Relaxed structures from a DFT study of Pd at the Σ13 (510)[001] symmetric tilt grain boundary in bcc Mo

They can include metastable forms and reference structures, such as a clean host or a free molecule. Learned potentials proposed many of the starting structures, and made any amorphous part.

A slab (125 Mo and 1 Pd atoms), relaxed in r2SCAN with the first 18 atoms held:
126
Lattice="4.7262 8.0329 0 -4.7262 8.0329 0 0 0 38.15" pbc="T T F"
Mo -0.001 0.581 16.855
Mo -1.576 8.614 16.855
Mo 1.574 8.614 16.855
Mo -0.001 3.778 17.191
Mo -1.576 11.811 17.191
Mo 1.574 11.811 17.191
Mo -3.152 6.834 18.464
Mo -0.001 6.834 18.464
Mo 3.15 6.834 18.464
Mo -3.152 9.975 18.459
Mo -0.001 9.975 18.459
Mo 3.15 9.975 18.459
Mo -0.001 3.777 19.731
Mo -1.576 11.81 19.731
Mo 1.574 11.81 19.731
Mo -0.001 0.579 20.065
Mo -1.576 8.612 20.065
Mo 1.574 8.612 20.065
Mo -1.575 4.218 6.505
Mo 1.575 4.219 6.506
Mo 0 12.252 6.505
Mo -1.575 7.397 7.108
Mo 1.575 7.394 7.108
Mo -0.001 15.429 7.108
Mo -0.001 2.527 7.527
Mo -1.576 10.56 7.527
Mo 1.575 10.56 7.527
Mo -3.151 5.578 8.118
Mo 0 5.578 8.119
Mo 3.15 5.578 8.119
Mo -3.151 8.633 8.734
Mo -0.001 8.633 8.733
Mo 3.15 8.633 8.734
Mo -1.576 3.69 9.407
Mo 1.575 3.69 9.407
Mo 0 11.723 9.407
Mo -1.576 6.794 10.054
Mo 1.575 6.794 10.054
Mo -0.001 14.827 10.054
Mo -0.001 1.839 10.616
Mo -1.576 9.872 10.616
Mo 1.575 9.872 10.616
Mo -0.001 4.947 11.226
Mo -1.576 12.979 11.226
Mo 1.575 12.98 11.225
Mo -3.151 8.028 11.87
Mo -0.001 8.028 11.87
Mo 3.15 8.028 11.87
Mo -1.576 3.087 12.464
Mo 1.575 3.087 12.464
Mo -0.001 11.12 12.464
Mo -1.576 6.18 13.14
Mo 1.575 6.18 13.14
Mo -0.001 14.213 13.14
Mo -0.001 1.227 13.718
Mo -1.576 9.26 13.718
Mo 1.575 9.26 13.719
Mo -0.001 4.349 14.28
Mo -1.576 12.382 14.279
Mo 1.575 12.382 14.279
Mo -3.152 7.412 15.007
Mo -0.001 7.412 15.007
Mo 3.15 7.412 15.007
Mo -3.152 10.495 15.478
Mo -0.001 10.495 15.479
Mo 3.15 10.495 15.478
Mo -1.576 5.631 16.269
Mo 1.574 5.631 16.269
Mo -0.001 13.665 16.269
Mo -1.576 5.63 20.658
Mo 1.574 5.63 20.658
Mo -0.001 13.664 20.654
Mo -3.152 10.499 21.437
Mo -0.001 10.498 21.436
Mo 3.15 10.499 21.437
Mo -3.152 7.412 21.913
Mo -0.001 7.41 21.907
Mo 3.15 7.412 21.913
Mo -0.001 4.35 22.645
Mo -1.576 12.383 22.64
Mo 1.574 12.383 22.64
Mo -0.001 1.227 23.192
Mo -1.577 9.26 23.2
Mo 1.575 9.26 23.2
Mo -1.576 6.185 23.8
Mo 1.574 6.185 23.8
Mo -0.001 14.219 23.792
Mo -1.575 3.098 24.461
Mo 1.573 3.098 24.461
Mo -0.001 11.132 24.459
Mo -3.152 8.03 25.037
Mo -0.001 8.03 25.029
Mo 3.15 8.03 25.037
Mo -0.001 4.955 25.699
Mo -1.576 12.981 25.68
Mo 1.575 12.981 25.68
Mo -0.001 1.862 26.289
Mo -1.575 9.882 26.298
Mo 1.573 9.882 26.298
Mo -1.569 6.795 26.928
Mo 1.568 6.795 26.928
Mo -0.001 14.838 26.914
Mo -1.573 3.712 27.535
Mo 1.571 3.712 27.535
Mo -0.001 11.736 27.532
Mo -0.001 8.642 28.102
Mo -3.159 8.664 28.1
Mo 3.157 8.664 28.1
Mo -3.152 5.543 28.748
Mo 3.15 5.543 28.748
Mo -0.001 5.548 28.817
Mo -0.001 2.462 29.425
Mo -1.558 10.487 29.415
Mo 1.557 10.487 29.415
Mo -1.614 7.484 30.03
Mo 1.613 7.484 30.03
Mo -0.001 15.437 30.053
Mo -1.664 4.324 30.555
Mo 1.663 4.324 30.555
Mo -0.001 12.414 30.616
Mo -3.176 9.26 31.043
Mo 3.174 9.26 31.044
Mo -0.001 9.173 31.069
Mo -3.114 6.078 31.647
Mo 3.113 6.078 31.647
Pd -0.001 6.153 31.699

A slab (126 Mo and 1 Pd atoms), relaxed in r2SCAN with the first 18 atoms held:
127
Lattice="4.7262 8.0329 0 -4.7262 8.0329 0 0 0 38.15" pbc="T T F"
Mo -0.001 0.581 16.855
Mo -1.576 8.614 16.855
Mo 1.574 8.614 16.855
Mo -0.001 3.778 17.191
Mo -1.576 11.811 17.191
Mo 1.574 11.811 17.191
Mo -3.152 6.834 18.464
Mo -0.001 6.834 18.464
Mo 3.15 6.834 18.464
Mo -3.152 9.975 18.459
Mo -0.001 9.975 18.459
Mo 3.15 9.975 18.459
Mo -0.001 3.777 19.731
Mo -1.576 11.81 19.731
Mo 1.574 11.81 19.731
Mo -0.001 0.579 20.065
Mo -1.576 8.612 20.065
Mo 1.574 8.612 20.065
Mo -1.579 4.213 6.505
Mo 1.572 4.213 6.505
Mo -0.004 12.246 6.505
Mo -1.579 7.391 7.107
Mo 1.572 7.389 7.107
Mo -0.005 15.423 7.107
Mo -0.004 2.522 7.527
Mo -1.579 10.555 7.527
Mo 1.572 10.555 7.526
Mo -3.154 5.573 8.118
Mo -0.004 5.573 8.118
Mo 3.147 5.573 8.118
Mo -3.154 8.628 8.733
Mo -0.004 8.628 8.733
Mo 3.147 8.628 8.733
Mo -1.579 3.685 9.406
Mo 1.572 3.686 9.406
Mo -0.003 11.718 9.406
Mo -1.579 6.79 10.053
Mo 1.572 6.79 10.054
Mo -0.003 14.823 10.053
Mo -0.003 1.835 10.615
Mo -1.579 9.868 10.615
Mo 1.572 9.868 10.616
Mo -0.003 4.943 11.225
Mo -1.578 12.976 11.225
Mo 1.572 12.976 11.225
Mo -3.154 8.025 11.87
Mo -0.003 8.024 11.87
Mo 3.148 8.024 11.87
Mo -1.578 3.084 12.463
Mo 1.573 3.084 12.463
Mo -0.003 11.117 12.463
Mo -1.578 6.177 13.14
Mo 1.573 6.177 13.14
Mo -0.003 14.21 13.14
Mo -0.002 1.224 13.718
Mo -1.578 9.258 13.718
Mo 1.573 9.258 13.718
Mo -0.002 4.346 14.279
Mo -1.578 12.38 14.279
Mo 1.573 12.38 14.279
Mo -3.153 7.41 15.007
Mo -0.002 7.41 15.007
Mo 3.149 7.41 15.007
Mo -3.152 10.493 15.478
Mo -0.002 10.493 15.478
Mo 3.149 10.493 15.478
Mo -1.577 5.631 16.268
Mo 1.574 5.631 16.268
Mo -0.001 13.664 16.269
Mo -1.577 5.631 20.656
Mo 1.573 5.631 20.656
Mo -0.002 13.664 20.659
Mo -3.153 10.501 21.437
Mo -0.002 10.499 21.437
Mo 3.149 10.501 21.437
Mo -3.153 7.414 21.91
Mo -0.003 7.413 21.91
Mo 3.148 7.414 21.91
Mo -0.003 4.351 22.642
Mo -1.579 12.384 22.639
Mo 1.573 12.384 22.639
Mo -0.003 1.23 23.201
Mo -1.579 9.263 23.2
Mo 1.573 9.263 23.2
Mo -1.579 6.187 23.794
Mo 1.572 6.187 23.794
Mo -0.004 14.22 23.797
Mo -1.579 3.101 24.466
Mo 1.571 3.101 24.466
Mo -0.004 11.133 24.463
Mo -3.155 8.035 25.039
Mo -0.004 8.033 25.034
Mo 3.146 8.035 25.039
Mo -0.005 4.951 25.687
Mo -1.58 12.985 25.675
Mo 1.571 12.985 25.675
Mo -0.005 1.863 26.306
Mo -1.581 9.894 26.302
Mo 1.571 9.894 26.302
Mo -1.579 6.801 26.907
Mo 1.569 6.801 26.907
Mo -0.005 14.839 26.91
Mo -0.005 11.74 27.538
Mo -1.583 3.707 27.559
Mo 1.572 3.707 27.56
Mo -3.156 8.665 28.117
Mo -0.006 8.655 28.102
Mo 3.145 8.665 28.117
Mo -3.164 5.561 28.729
Mo 3.153 5.561 28.729
Mo -0.006 5.553 28.755
Mo -0.006 2.459 29.433
Mo -1.578 10.493 29.437
Mo 1.566 10.493 29.437
Mo -1.567 7.429 30.021
Mo 1.555 7.429 30.021
Mo -0.006 15.487 30.017
Mo -0.006 12.442 30.605
Mo -1.629 4.429 30.652
Mo 1.618 4.429 30.652
Mo -3.131 9.198 31.093
Mo -0.006 9.227 31.053
Mo 3.119 9.199 31.093
Mo -3.164 6.117 31.654
Mo -0.006 6.051 31.682
Mo 3.152 6.117 31.654
Pd -0.006 3.074 32.236
